Relaxed structures: P4/mmm PdHg(101) on P63/mmc Mg(10-11)

4 cells of PdHg(101) on 3 of Mg(10-11), with [12-1] along [1-10-1]; the film is strained by −2.6% and −2.9% in the plane and +3.0% along its normal. The learned potential PET-MAD placed the film on the substrate, for up to three pairs of terminations. DFT then relaxed up to 6 Å on each side of the interface, with the rest of the substrate held and the rest of the film rigid, and the same atoms of each slab alone.

The interface (20 Hg, 30 Mg and 20 Pd atoms), relaxed in r2SCAN+rVV10:
70
Lattice="-4.7126 -5.9012 0 4.7126 -5.9012 0 0 0 35.84" pbc="T T F"
Mg 0.004 -10.304 6.828
Mg -1.567 -4.403 6.828
Mg 1.575 -4.403 6.828
Mg -3.138 -7.115 7.174
Mg 0.004 -7.115 7.174
Mg 3.145 -7.115 7.174
Mg -1.567 -8.97 9.211
Mg 1.575 -8.971 9.211
Mg 0.004 -3.069 9.211
Mg 0.001 -11.716 9.632
Mg -1.57 -5.815 9.632
Mg 1.572 -5.815 9.632
Mg -3.142 -7.667 11.639
Mg 0 -7.667 11.639
Mg 3.142 -7.667 11.639
Mg -3.142 -4.507 12.041
Mg 0 -4.507 12.041
Mg 3.142 -4.507 12.041
Mg -1.575 -6.363 14.057
Mg 1.569 -6.32 14.091
Mg -0.009 -0.417 14.096
Mg -1.584 -3.215 14.405
Mg -0.01 -9.117 14.456
Mg 1.554 -3.211 14.459
Mg -3.068 -5.021 16.583
Mg -0.116 -5.016 16.588
Mg 3.126 -4.946 16.703
Mg -1.588 -7.872 16.822
Mg 1.641 -7.732 16.762
Mg -0.122 -1.83 16.763
Pd -1.61 -3.448 18.366
Pd 3.098 -6.524 18.808
Pd -1.619 -6.235 18.756
Pd -1.62 -9.376 19.021
Hg 0.691 -10.814 19.211
Hg 0.779 -4.916 19.227
Hg 0.657 -7.876 19.292
Hg 0.809 -1.976 19.305
Hg 3.086 -7.894 21.448
Hg -1.627 -4.919 21.418
Hg -1.629 -7.866 21.543
Hg 3.083 -4.947 21.529
Pd 0.752 -9.361 21.707
Pd -3.968 -6.395 21.71
Pd 0.747 -6.403 21.707
Pd 0.747 -3.459 21.71
Hg 0.319 -10.831 24.033
Hg 0.319 -7.88 24.033
Pd -2.037 -6.405 24.033
Pd 2.675 -6.405 24.033
Hg 0.319 -4.929 24.033
Pd -2.037 -3.454 24.033
Pd 2.675 -3.454 24.033
Hg 0.319 -1.979 24.033
Hg -2.461 -7.88 26.426
Hg 2.252 -7.88 26.426
Hg -2.461 -4.93 26.426
Hg 2.252 -4.93 26.426
Pd -0.126 -9.355 26.451
Pd -0.126 -6.404 26.451
Pd -0.126 -3.453 26.451
Pd -0.126 -0.503 26.451
Pd 1.812 -9.357 28.745
Pd -2.901 -6.406 28.745
Pd 1.812 -6.406 28.745
Pd 1.812 -3.456 28.745
Hg -0.529 -10.832 29.075
Hg -0.529 -7.882 29.075
Hg -0.529 -4.931 29.075
Hg -0.529 -1.981 29.075

The strained slab of P4/mmm PdHg(101) alone (20 Hg and 20 Pd atoms), relaxed in r2SCAN+rVV10:
40
Lattice="-4.7126 -5.9012 0 4.7126 -5.9012 0 0 0 24" pbc="T T F"
Hg 1.336 -7.893 7.013
Hg -3.372 -4.941 7.037
Hg 1.344 -4.942 7.023
Hg 1.335 -1.99 7.015
Pd -1.007 -9.367 7.323
Pd -1.005 -6.419 7.321
Pd 3.704 -6.417 7.324
Pd -1.005 -3.466 7.32
Pd 0.803 -9.362 9.607
Hg -1.571 -7.893 9.614
Pd -3.909 -6.417 9.608
Pd 0.806 -6.412 9.606
Hg -1.567 -4.939 9.614
Hg 3.147 -4.94 9.617
Pd 0.799 -3.466 9.609
Hg -1.572 -1.987 9.614
Hg 0.358 -10.84 12.025
Hg 0.358 -7.89 12.025
Pd -1.999 -6.415 12.025
Pd 2.714 -6.415 12.025
Hg 0.358 -4.939 12.025
Pd -1.999 -3.464 12.025
Pd 2.714 -3.464 12.025
Hg 0.358 -1.989 12.025
Pd -0.088 -9.364 14.444
Hg -2.422 -7.89 14.418
Hg 2.29 -7.89 14.418
Pd -0.088 -6.414 14.444
Hg -2.422 -4.939 14.418
Hg 2.29 -4.939 14.418
Pd -0.088 -3.463 14.444
Pd -0.088 -0.513 14.444
Pd 1.851 -9.367 16.738
Pd -2.862 -6.416 16.738
Pd 1.851 -6.416 16.738
Pd 1.851 -3.465 16.738
Hg -0.49 -10.842 17.068
Hg -0.49 -7.892 17.068
Hg -0.49 -4.941 17.068
Hg -0.49 -1.99 17.068
